Relaxed surfaces of Ti2Al3 (C2/m)

Miller indices refer to the conventional cell with roughly a = 9.8 Å, b = 5.6 Å, c = 23.2 Å, beta = 98.9°. A slab's termination, or an adsorbate's site, needn't be the most stable one. Unless it was free, the lattice is the bulk crystal's, which may come from another functional.

A (001) slab (24 Al and 16 Ti atoms), relaxed in PBEsol:
40
Lattice="5.5855 0 0 2.7928 4.8888 0 0 0 35.3518" pbc="T T F"
Al 5.586 1.383 7.195
Al 4.193 3.835 7.16
Al 6.978 3.835 7.16
Ti 2.793 1.388 7.495
Al 1.404 0.526 9.628
Al 4.181 0.526 9.628
Al 2.793 3.006 9.592
Ti 5.586 2.991 9.641
Ti 2.793 4.566 11.821
Al 1.396 2.111 11.923
Al 4.19 2.111 11.923
Ti 5.586 4.53 12.005
Ti 2.793 1.277 14.231
Ti 5.586 1.274 14.219
Al 4.181 3.717 14.225
Al 6.99 3.717 14.225
Al 1.398 0.421 16.526
Al 4.187 0.421 16.526
Ti 2.793 2.87 16.516
Ti 5.586 2.86 16.534
Al 1.398 2.01 18.826
Al 4.187 2.01 18.826
Ti 2.793 4.46 18.818
Ti 5.586 4.45 18.836
Ti 2.793 1.154 21.121
Ti 5.586 1.157 21.133
Al 4.197 3.603 21.127
Al 6.974 3.603 21.127
Ti 2.793 2.79 23.347
Al 1.396 0.32 23.429
Al 4.19 0.32 23.429
Ti 5.586 2.754 23.53
Al 1.404 1.905 25.724
Al 4.181 1.905 25.724
Ti 2.793 4.329 25.711
Al 5.586 4.314 25.759
Ti 2.793 1.043 27.857
Al 5.586 1.048 28.157
Al 4.185 3.485 28.192
Al 6.986 3.485 28.192

A (11-2) slab (72 Al and 48 Ti atoms), relaxed in PBEsol:
120
Lattice="5.6303 0 0 2.53 24.2328 0 0 0 26.2485" pbc="T T F"
Al 1.282 10.562 7.24
Al 2.671 12.919 7.228
Al 6.871 15.329 7.237
Al 1.345 0.822 7.309
Al 2.715 3.268 7.321
Al 4.085 5.737 7.303
Al 5.524 8.143 7.26
Al 4.095 10.539 7.256
Al 4.063 15.315 7.278
Al 5.402 17.723 7.316
Al 6.794 20.181 7.285
Al 2.509 22.622 7.312
Ti 4.164 0.816 7.45
Ti 5.536 3.249 7.438
Ti 1.281 5.671 7.433
Ti 3.992 20.182 7.437
Ti 5.333 22.613 7.438
Ti 2.633 17.698 7.527
Ti 2.668 8.173 7.56
Ti 5.494 12.933 7.59
Ti 6.821 18.599 9.646
Ti 2.817 1.609 9.683
Al 5.628 1.607 9.656
Al 1.375 4.047 9.653
Ti 4.209 4.052 9.671
Al 2.765 6.463 9.682
Ti 5.589 6.562 9.663
Al 1.291 8.947 9.687
Al 4.119 8.9 9.706
Al 5.51 11.299 9.662
Al 4.069 13.738 9.681
Al 6.941 13.73 9.669
Al 2.634 16.152 9.683
Al 4.033 18.543 9.678
Ti 2.613 20.966 9.677
Al 5.416 20.977 9.671
Ti 3.972 23.398 9.686
Al 6.785 23.403 9.663
Ti 2.696 11.326 9.757
Ti 5.469 16.091 9.778
Ti 5.544 9.725 11.945
Ti 1.404 2.411 11.953
Al 4.232 2.401 11.977
Ti 2.783 4.823 11.952
Al 5.613 4.823 11.969
Ti 4.205 7.179 12.018
Al 1.371 7.257 11.991
Al 2.753 9.64 11.973
Al 1.315 12.083 11.99
Al 4.119 12.099 11.977
Ti 2.703 14.504 11.978
Al 5.519 14.502 11.991
Al 4.071 16.917 11.991
Al 6.903 16.942 11.958
Ti 5.443 19.274 11.991
Al 2.629 19.352 11.974
Al 4.026 21.78 11.971
Ti 6.837 21.772 11.967
Ti 2.569 24.214 11.961
Al 5.393 24.206 11.981
Ti 4.044 20.207 14.23
Ti 4.316 0.742 14.296
Al 1.488 0.753 14.272
Al 2.857 3.181 14.268
Ti 5.68 3.172 14.287
Ti 1.412 5.614 14.282
Al 4.224 5.606 14.278
Al 5.621 8.034 14.275
Ti 2.807 8.112 14.257
Al 1.346 10.444 14.29
Al 4.178 10.469 14.257
Al 2.73 12.884 14.258
Ti 5.546 12.882 14.27
Al 4.131 15.287 14.271
Al 6.934 15.304 14.258
Ti 2.706 17.661 14.303
Al 5.497 17.747 14.276
Al 6.879 20.13 14.257
Al 2.636 22.563 14.279
Ti 5.466 22.563 14.296
Ti 2.781 11.295 16.47
Ti 5.553 16.06 16.492
Al 4.13 18.486 16.542
Ti 2.902 1.544 16.565
Al 5.721 1.547 16.593
Al 1.464 3.983 16.586
Ti 4.278 3.988 16.562
Al 2.833 6.409 16.578
Ti 5.636 6.42 16.572
Ti 1.428 8.787 16.602
Al 4.217 8.843 16.571
Al 5.616 11.235 16.566
Al 4.18 13.648 16.568
Al 6.939 13.656 16.58
Al 2.74 16.087 16.586
Al 6.959 18.439 16.562
Ti 2.661 20.824 16.585
Al 5.485 20.924 16.567
Ti 4.04 23.334 16.577
Al 6.874 23.339 16.595
Ti 5.616 9.688 18.721
Ti 2.756 14.453 18.659
Ti 5.581 19.213 18.688
Ti 1.555 2.337 18.799
Ti 2.916 4.774 18.811
Ti 4.258 7.204 18.811
Ti 6.969 21.715 18.815
Ti 2.714 24.138 18.81
Al 4.374 2.331 18.94
Al 5.74 4.764 18.937
Al 2.847 9.663 18.932
Al 4.165 21.65 18.945
Al 5.534 24.119 18.928
Al 1.456 7.205 18.964
Al 1.379 12.057 19.012
Al 4.186 12.071 18.97
Al 5.578 14.467 19.02
Al 4.155 16.848 18.993
Al 6.967 16.824 19.009
Al 2.725 19.243 18.988

A (201) slab (72 Al and 48 Ti atoms), relaxed in PBEsol:
120
Lattice="5.5855 0 0 2.7928 24.4638 0 0 0 26.2099" pbc="T T F"
Al 4.196 15.58 7.226
Al 6.975 15.58 7.226
Al 5.586 17.995 7.213
Al 4.174 20.414 7.246
Al 6.997 20.414 7.246
Al 1.394 0.866 7.253
Al 4.191 0.866 7.253
Al 1.397 5.813 7.322
Al 4.188 5.813 7.322
Al 1.389 10.749 7.327
Al 4.197 10.749 7.327
Al 2.793 13.166 7.302
Ti 2.793 3.345 7.423
Ti 5.586 3.351 7.414
Ti 5.586 8.248 7.441
Ti 2.793 22.856 7.395
Ti 5.586 22.861 7.352
Ti 2.793 8.365 7.532
Ti 2.793 17.943 7.535
Ti 5.586 13.21 7.631
Ti 2.793 1.789 9.636
Ti 5.586 1.764 9.631
Al 1.392 4.24 9.64
Al 4.194 4.24 9.64
Al 4.23 18.882 9.603
Al 6.941 18.882 9.603
Ti 5.586 21.398 9.595
Al 4.19 23.778 9.584
Al 6.981 23.778 9.584
Ti 2.793 6.7 9.713
Ti 5.586 6.718 9.697
Al 1.397 9.162 9.708
Al 4.189 9.162 9.708
Al 5.586 11.569 9.71
Al 4.172 14.033 9.707
Al 6.999 14.033 9.707
Al 2.793 16.413 9.668
Ti 5.586 16.43 9.744
Ti 2.793 21.22 9.656
Ti 2.793 11.637 9.793
Ti 2.793 0.159 11.894
Ti 5.586 0.161 11.879
Al 1.394 2.621 11.938
Al 4.191 2.621 11.938
Al 4.191 17.282 11.949
Al 6.98 17.282 11.949
Al 2.793 19.725 11.914
Ti 5.586 19.679 11.891
Al 4.195 22.175 11.9
Al 6.976 22.175 11.9
Ti 2.793 5.063 11.954
Ti 5.586 5.083 11.954
Al 1.388 7.534 12.008
Al 4.198 7.534 12.008
Ti 2.793 9.907 12.029
Ti 5.586 10.054 11.985
Al 1.419 12.405 12.04
Al 4.167 12.405 12.04
Ti 2.793 14.869 11.99
Al 5.586 14.853 12.006
Al 1.405 1.021 14.202
Al 4.181 1.021 14.202
Ti 2.793 18.15 14.22
Al 5.586 18.166 14.204
Al 4.167 20.614 14.17
Al 7.004 20.614 14.17
Ti 5.586 22.965 14.225
Ti 2.793 23.112 14.181
Ti 2.793 3.472 14.256
Ti 5.586 3.492 14.256
Al 1.399 5.934 14.272
Al 4.187 5.934 14.272
Ti 2.793 8.394 14.33
Ti 5.586 8.396 14.316
Al 1.39 10.844 14.31
Al 4.195 10.844 14.31
Al 2.793 13.294 14.296
Ti 5.586 13.34 14.319
Al 4.191 15.737 14.261
Al 6.98 15.737 14.261
Ti 2.793 21.382 16.417
Ti 2.793 1.837 16.513
Ti 5.586 1.855 16.497
Al 2.793 16.605 16.542
Ti 5.586 16.589 16.466
Al 4.172 18.986 16.503
Al 6.999 18.986 16.503
Al 5.586 21.45 16.5
Al 4.189 23.857 16.502
Al 6.982 23.857 16.502
Al 1.401 4.315 16.57
Al 4.185 4.315 16.57
Ti 2.793 6.791 16.579
Ti 5.586 6.767 16.574
Al 1.395 9.241 16.625
Al 4.19 9.241 16.625
Ti 5.586 11.621 16.615
Ti 2.793 11.799 16.554
Al 4.23 14.136 16.607
Al 6.941 14.136 16.607
Ti 5.586 19.809 18.578
Ti 5.586 0.19 18.678
Ti 2.793 15.076 18.675
Ti 2.793 0.307 18.769
Ti 2.793 5.205 18.796
Ti 5.586 5.211 18.787
Ti 2.793 10.163 18.814
Al 1.395 2.742 18.888
Al 4.19 2.742 18.888
Ti 5.586 10.158 18.858
Al 2.793 19.853 18.908
Al 4.197 22.27 18.883
Al 6.974 22.27 18.883
Al 1.398 7.689 18.957
Al 4.187 7.689 18.957
Al 4.174 12.604 18.964
Al 6.997 12.604 18.964
Al 5.586 15.024 18.997
Al 4.196 17.439 18.984
Al 6.975 17.439 18.984
